Relaxed structures from a DFT study of [CH3][N]1[Si]2[N]([CH3])[C]12[CH3] adsorbed on Ir(111)

They can include metastable forms and reference structures, such as a clean host or a free molecule. Learned potentials proposed many of the starting structures, and made any amorphous part.

A slab (C4H9Ir96N2Si), relaxed in rev-vdW-DF2 with the first 64 atoms held:
112
Lattice="10.9144 0 0 -5.4572 9.4522 0 0 0 30" pbc="T T F"
Ir 1.364 0.788 6
Ir 4.093 0.788 6
Ir 6.822 0.788 6
Ir 9.55 0.788 6
Ir 0 3.151 6
Ir 2.729 3.151 6
Ir 5.457 3.151 6
Ir 8.186 3.151 6
Ir -1.364 5.514 6
Ir 1.364 5.514 6
Ir 4.093 5.514 6
Ir 6.822 5.514 6
Ir -2.729 7.877 6
Ir 0 7.877 6
Ir 2.729 7.877 6
Ir 5.457 7.877 6
Ir 0 0 8.228
Ir 2.729 0 8.228
Ir 5.457 0 8.228
Ir 8.186 0 8.228
Ir -1.364 2.363 8.228
Ir 1.364 2.363 8.228
Ir 4.093 2.363 8.228
Ir 6.822 2.363 8.228
Ir -2.729 4.726 8.228
Ir 0 4.726 8.228
Ir 2.729 4.726 8.228
Ir 5.457 4.726 8.228
Ir -4.093 7.089 8.228
Ir -1.364 7.089 8.228
Ir 1.364 7.089 8.228
Ir 4.093 7.089 8.228
Ir 0 1.575 10.456
Ir 2.729 1.575 10.456
Ir 5.457 1.575 10.456
Ir 8.186 1.575 10.456
Ir -1.364 3.938 10.456
Ir 1.364 3.938 10.456
Ir 4.093 3.938 10.456
Ir 6.822 3.938 10.456
Ir -2.729 6.301 10.456
Ir 0 6.301 10.456
Ir 2.729 6.301 10.456
Ir 5.457 6.301 10.456
Ir -4.093 8.665 10.456
Ir -1.364 8.665 10.456
Ir 1.364 8.665 10.456
Ir 4.093 8.665 10.456
Ir 1.364 0.788 12.684
Ir 4.093 0.788 12.684
Ir 6.822 0.788 12.684
Ir 9.55 0.788 12.684
Ir 0 3.151 12.684
Ir 2.729 3.151 12.684
Ir 5.457 3.151 12.684
Ir 8.186 3.151 12.684
Ir -1.364 5.514 12.684
Ir 1.364 5.514 12.684
Ir 4.093 5.514 12.684
Ir 6.822 5.514 12.684
Ir -2.729 7.877 12.684
Ir 0 7.877 12.684
Ir 2.729 7.877 12.684
Ir 5.457 7.877 12.684
Ir 0.004 0 14.905
Ir 2.733 0.007 14.901
Ir 5.463 0 14.908
Ir -1.356 2.362 14.898
Ir 1.378 2.375 14.914
Ir 4.094 2.374 14.908
Ir 6.825 2.361 14.899
Ir -2.725 4.721 14.911
Ir 0.006 4.731 14.894
Ir 2.733 4.721 14.92
Ir 5.458 4.726 14.893
Ir -1.359 7.086 14.907
Ir 1.369 7.076 14.9
Ir 4.097 7.071 14.905
Ir 6.822 7.083 14.903
Ir 2.733 9.445 14.898
Ir 2.744 1.543 17.079
Ir 0.004 1.559 17.086
Ir 5.48 1.558 17.089
Ir 8.201 1.564 17.081
Ir -1.358 3.925 17.084
Ir 6.843 3.93 17.087
Ir -2.719 6.297 17.087
Ir -0.013 6.309 17.081
Ir 2.737 6.34 17.125
Ir 5.491 6.305 17.081
Ir -4.08 8.658 17.085
Ir -1.353 8.659 17.086
Ir 1.382 8.656 17.084
Ir 4.105 8.658 17.086
Ir 1.309 3.915 17.163
Ir 4.179 3.903 17.167
Si 2.75 4.506 18.904
H 2.959 1.409 19.847
H 2.804 7.527 19.936
N 2.71 3.386 20.409
N 2.754 5.524 20.441
C 2.576 1.983 20.708
C 2.829 6.907 20.844
H 1.523 1.693 20.859
C 2.707 4.434 21.226
H 3.767 7.127 21.381
H 1.973 7.193 21.477
H 3.167 1.701 21.594
C 2.651 4.44 22.711
H 1.702 4.889 23.044
H 2.725 3.426 23.118
H 3.465 5.058 23.117

A slab (C4H9Ir96N2Si), relaxed in rev-vdW-DF2 with the first 64 atoms held:
112
Lattice="10.9144 0 0 -5.4572 9.4522 0 0 0 30" pbc="T T F"
Ir 1.364 0.788 6
Ir 4.093 0.788 6
Ir 6.822 0.788 6
Ir 9.55 0.788 6
Ir 0 3.151 6
Ir 2.729 3.151 6
Ir 5.457 3.151 6
Ir 8.186 3.151 6
Ir -1.364 5.514 6
Ir 1.364 5.514 6
Ir 4.093 5.514 6
Ir 6.822 5.514 6
Ir -2.729 7.877 6
Ir 0 7.877 6
Ir 2.729 7.877 6
Ir 5.457 7.877 6
Ir 0 0 8.228
Ir 2.729 0 8.228
Ir 5.457 0 8.228
Ir 8.186 0 8.228
Ir -1.364 2.363 8.228
Ir 1.364 2.363 8.228
Ir 4.093 2.363 8.228
Ir 6.822 2.363 8.228
Ir -2.729 4.726 8.228
Ir 0 4.726 8.228
Ir 2.729 4.726 8.228
Ir 5.457 4.726 8.228
Ir -4.093 7.089 8.228
Ir -1.364 7.089 8.228
Ir 1.364 7.089 8.228
Ir 4.093 7.089 8.228
Ir 0 1.575 10.456
Ir 2.729 1.575 10.456
Ir 5.457 1.575 10.456
Ir 8.186 1.575 10.456
Ir -1.364 3.938 10.456
Ir 1.364 3.938 10.456
Ir 4.093 3.938 10.456
Ir 6.822 3.938 10.456
Ir -2.729 6.301 10.456
Ir 0 6.301 10.456
Ir 2.729 6.301 10.456
Ir 5.457 6.301 10.456
Ir -4.093 8.665 10.456
Ir -1.364 8.665 10.456
Ir 1.364 8.665 10.456
Ir 4.093 8.665 10.456
Ir 1.364 0.788 12.684
Ir 4.093 0.788 12.684
Ir 6.822 0.788 12.684
Ir 9.55 0.788 12.684
Ir 0 3.151 12.684
Ir 2.729 3.151 12.684
Ir 5.457 3.151 12.684
Ir 8.186 3.151 12.684
Ir -1.364 5.514 12.684
Ir 1.364 5.514 12.684
Ir 4.093 5.514 12.684
Ir 6.822 5.514 12.684
Ir -2.729 7.877 12.684
Ir 0 7.877 12.684
Ir 2.729 7.877 12.684
Ir 5.457 7.877 12.684
Ir 2.743 0.012 14.915
Ir 5.459 0.011 14.908
Ir -1.36 2.358 14.911
Ir 1.37 2.368 14.894
Ir 4.097 2.358 14.92
Ir 6.822 2.364 14.892
Ir 0.005 4.723 14.907
Ir 2.733 4.713 14.9
Ir 5.461 4.708 14.905
Ir 8.186 4.72 14.903
Ir -4.089 7.089 14.905
Ir -1.36 7.096 14.901
Ir 1.37 7.089 14.907
Ir 4.098 7.082 14.898
Ir 2.732 9.45 14.899
Ir -5.449 9.451 14.898
Ir 0.006 1.562 17.084
Ir 8.207 1.567 17.087
Ir -1.355 3.934 17.087
Ir 1.351 3.946 17.081
Ir 6.855 3.942 17.08
Ir 4.101 3.977 17.125
Ir -2.716 6.294 17.085
Ir 0.011 6.296 17.086
Ir 2.746 6.293 17.083
Ir 5.469 6.295 17.086
Ir -4.09 8.648 17.087
Ir -1.35 8.632 17.079
Ir 1.387 8.647 17.088
Ir 4.108 8.653 17.081
Ir 5.543 1.54 17.166
Ir 2.673 1.551 17.165
Si 4.116 2.144 18.904
H -1.689 8.512 19.844
H 4.222 5.164 19.938
N 4.098 1.023 20.409
N 4.155 3.161 20.441
C -1.294 9.068 20.71
C 4.126 4.547 20.843
H -0.257 8.732 20.878
C 4.14 2.071 21.226
H 3.176 4.812 21.336
H 4.965 4.79 21.515
H -1.91 8.814 21.587
C 4.176 2.075 22.712
H 4.044 1.066 23.117
H 5.141 2.474 23.058
H 3.389 2.733 23.107

A slab (C4H9Ir96N2Si), relaxed in rev-vdW-DF2 with the first 64 atoms held:
112
Lattice="10.9144 0 0 -5.4572 9.4522 0 0 0 30" pbc="T T F"
Ir 1.364 0.788 6
Ir 4.093 0.788 6
Ir 6.822 0.788 6
Ir 9.55 0.788 6
Ir 0 3.151 6
Ir 2.729 3.151 6
Ir 5.457 3.151 6
Ir 8.186 3.151 6
Ir -1.364 5.514 6
Ir 1.364 5.514 6
Ir 4.093 5.514 6
Ir 6.822 5.514 6
Ir -2.729 7.877 6
Ir 0 7.877 6
Ir 2.729 7.877 6
Ir 5.457 7.877 6
Ir 0 0 8.228
Ir 2.729 0 8.228
Ir 5.457 0 8.228
Ir 8.186 0 8.228
Ir -1.364 2.363 8.228
Ir 1.364 2.363 8.228
Ir 4.093 2.363 8.228
Ir 6.822 2.363 8.228
Ir -2.729 4.726 8.228
Ir 0 4.726 8.228
Ir 2.729 4.726 8.228
Ir 5.457 4.726 8.228
Ir -4.093 7.089 8.228
Ir -1.364 7.089 8.228
Ir 1.364 7.089 8.228
Ir 4.093 7.089 8.228
Ir 0 1.575 10.456
Ir 2.729 1.575 10.456
Ir 5.457 1.575 10.456
Ir 8.186 1.575 10.456
Ir -1.364 3.938 10.456
Ir 1.364 3.938 10.456
Ir 4.093 3.938 10.456
Ir 6.822 3.938 10.456
Ir -2.729 6.301 10.456
Ir 0 6.301 10.456
Ir 2.729 6.301 10.456
Ir 5.457 6.301 10.456
Ir -4.093 8.665 10.456
Ir -1.364 8.665 10.456
Ir 1.364 8.665 10.456
Ir 4.093 8.665 10.456
Ir 1.364 0.788 12.684
Ir 4.093 0.788 12.684
Ir 6.822 0.788 12.684
Ir 9.55 0.788 12.684
Ir 0 3.151 12.684
Ir 2.729 3.151 12.684
Ir 5.457 3.151 12.684
Ir 8.186 3.151 12.684
Ir -1.364 5.514 12.684
Ir 1.364 5.514 12.684
Ir 4.093 5.514 12.684
Ir 6.822 5.514 12.684
Ir -2.729 7.877 12.684
Ir 0 7.877 12.684
Ir 2.729 7.877 12.684
Ir 5.457 7.877 12.684
Ir -1.358 2.362 14.911
Ir 1.37 2.356 14.898
Ir 4.095 2.359 14.905
Ir 6.827 2.366 14.903
Ir -2.729 4.725 14.892
Ir 0.004 4.724 14.899
Ir 2.737 4.725 14.898
Ir 5.474 4.732 14.905
Ir -4.086 7.088 14.92
Ir -1.372 7.083 14.907
Ir 1.367 7.084 14.907
Ir 4.107 7.092 14.9
Ir -2.732 9.434 14.915
Ir -0.004 9.445 14.901
Ir 2.734 9.449 14.907
Ir 5.456 9.444 14.894
Ir 0.015 1.576 17.084
Ir 2.744 1.581 17.087
Ir 5.47 1.568 17.085
Ir 8.195 1.569 17.087
Ir -1.346 3.924 17.087
Ir 1.382 3.931 17.081
Ir 4.105 3.931 17.086
Ir 6.836 3.908 17.08
Ir 0.027 6.29 17.088
Ir 2.744 6.29 17.084
Ir 5.428 6.276 17.125
Ir -1.329 8.668 17.079
Ir 1.374 8.657 17.086
Ir 4.08 8.671 17.081
Ir -2.654 6.244 17.164
Ir -4.1 8.723 17.166
Si -3.888 7.175 18.905
H -1.398 9.027 19.849
H 4.486 5.541 19.936
N 6.182 6.605 20.441
N -2.919 7.74 20.408
C -1.669 8.39 20.707
C 4.993 5.895 20.845
H -0.853 7.662 20.852
C -3.787 7.151 21.225
H 4.293 6.547 21.394
H 5.236 5.018 21.467
H -1.75 9.034 21.597
C -3.741 7.073 22.709
H 7.361 6.032 23.018
H 6.204 7.371 23.134
H -2.95 7.71 23.118

A slab (C4H9Ir96N2Si), relaxed in rev-vdW-DF2 with the first 64 atoms held:
112
Lattice="10.9144 0 0 -5.4572 9.4522 0 0 0 30" pbc="T T F"
Ir 1.364 0.788 6
Ir 4.093 0.788 6
Ir 6.822 0.788 6
Ir 9.55 0.788 6
Ir 0 3.151 6
Ir 2.729 3.151 6
Ir 5.457 3.151 6
Ir 8.186 3.151 6
Ir -1.364 5.514 6
Ir 1.364 5.514 6
Ir 4.093 5.514 6
Ir 6.822 5.514 6
Ir -2.729 7.877 6
Ir 0 7.877 6
Ir 2.729 7.877 6
Ir 5.457 7.877 6
Ir 0 0 8.228
Ir 2.729 0 8.228
Ir 5.457 0 8.228
Ir 8.186 0 8.228
Ir -1.364 2.363 8.228
Ir 1.364 2.363 8.228
Ir 4.093 2.363 8.228
Ir 6.822 2.363 8.228
Ir -2.729 4.726 8.228
Ir 0 4.726 8.228
Ir 2.729 4.726 8.228
Ir 5.457 4.726 8.228
Ir -4.093 7.089 8.228
Ir -1.364 7.089 8.228
Ir 1.364 7.089 8.228
Ir 4.093 7.089 8.228
Ir 0 1.575 10.456
Ir 2.729 1.575 10.456
Ir 5.457 1.575 10.456
Ir 8.186 1.575 10.456
Ir -1.364 3.938 10.456
Ir 1.364 3.938 10.456
Ir 4.093 3.938 10.456
Ir 6.822 3.938 10.456
Ir -2.729 6.301 10.456
Ir 0 6.301 10.456
Ir 2.729 6.301 10.456
Ir 5.457 6.301 10.456
Ir -4.093 8.665 10.456
Ir -1.364 8.665 10.456
Ir 1.364 8.665 10.456
Ir 4.093 8.665 10.456
Ir 1.364 0.788 12.684
Ir 4.093 0.788 12.684
Ir 6.822 0.788 12.684
Ir 9.55 0.788 12.684
Ir 0 3.151 12.684
Ir 2.729 3.151 12.684
Ir 5.457 3.151 12.684
Ir 8.186 3.151 12.684
Ir -1.364 5.514 12.684
Ir 1.364 5.514 12.684
Ir 4.093 5.514 12.684
Ir 6.822 5.514 12.684
Ir -2.729 7.877 12.684
Ir 0 7.877 12.684
Ir 2.729 7.877 12.684
Ir 5.457 7.877 12.684
Ir 0.008 -0.001 14.897
Ir 2.746 0.006 14.905
Ir 5.457 -0.001 14.893
Ir -1.362 2.358 14.907
Ir 1.378 2.366 14.9
Ir 4.1 2.362 14.92
Ir 6.813 2.357 14.908
Ir 0.006 4.723 14.907
Ir 2.727 4.719 14.894
Ir 5.454 4.708 14.915
Ir 8.182 4.718 14.901
Ir -4.091 7.085 14.905
Ir -1.359 7.092 14.904
Ir 1.371 7.088 14.911
Ir 4.098 7.083 14.898
Ir 2.733 9.45 14.899
Ir 2.7 1.549 17.125
Ir 0.016 1.565 17.083
Ir 8.212 1.564 17.088
Ir -1.354 3.931 17.086
Ir 1.351 3.946 17.081
Ir 6.857 3.942 17.079
Ir -2.716 6.294 17.085
Ir 0.009 6.296 17.087
Ir 2.743 6.303 17.084
Ir 5.473 6.307 17.086
Ir -1.35 8.634 17.081
Ir 1.382 8.65 17.087
Ir -4.081 8.657 17.086
Ir 4.111 8.657 17.081
Ir 5.531 1.518 17.167
Ir 4.086 3.998 17.163
Si 4.296 2.453 18.905
H 6.903 4.098 19.785
H 1.734 0.842 19.93
N 3.423 1.918 20.44
N 5.24 3.045 20.413
C 6.441 3.775 20.733
C 2.228 1.215 20.839
C 4.342 2.499 21.227
H 7.175 3.147 21.264
H 6.226 4.678 21.326
H 1.519 1.878 21.364
H 2.461 0.351 21.483
C 4.329 2.515 22.713
H 4.322 1.485 23.099
H 3.412 3.005 23.074
H 5.201 3.044 23.113
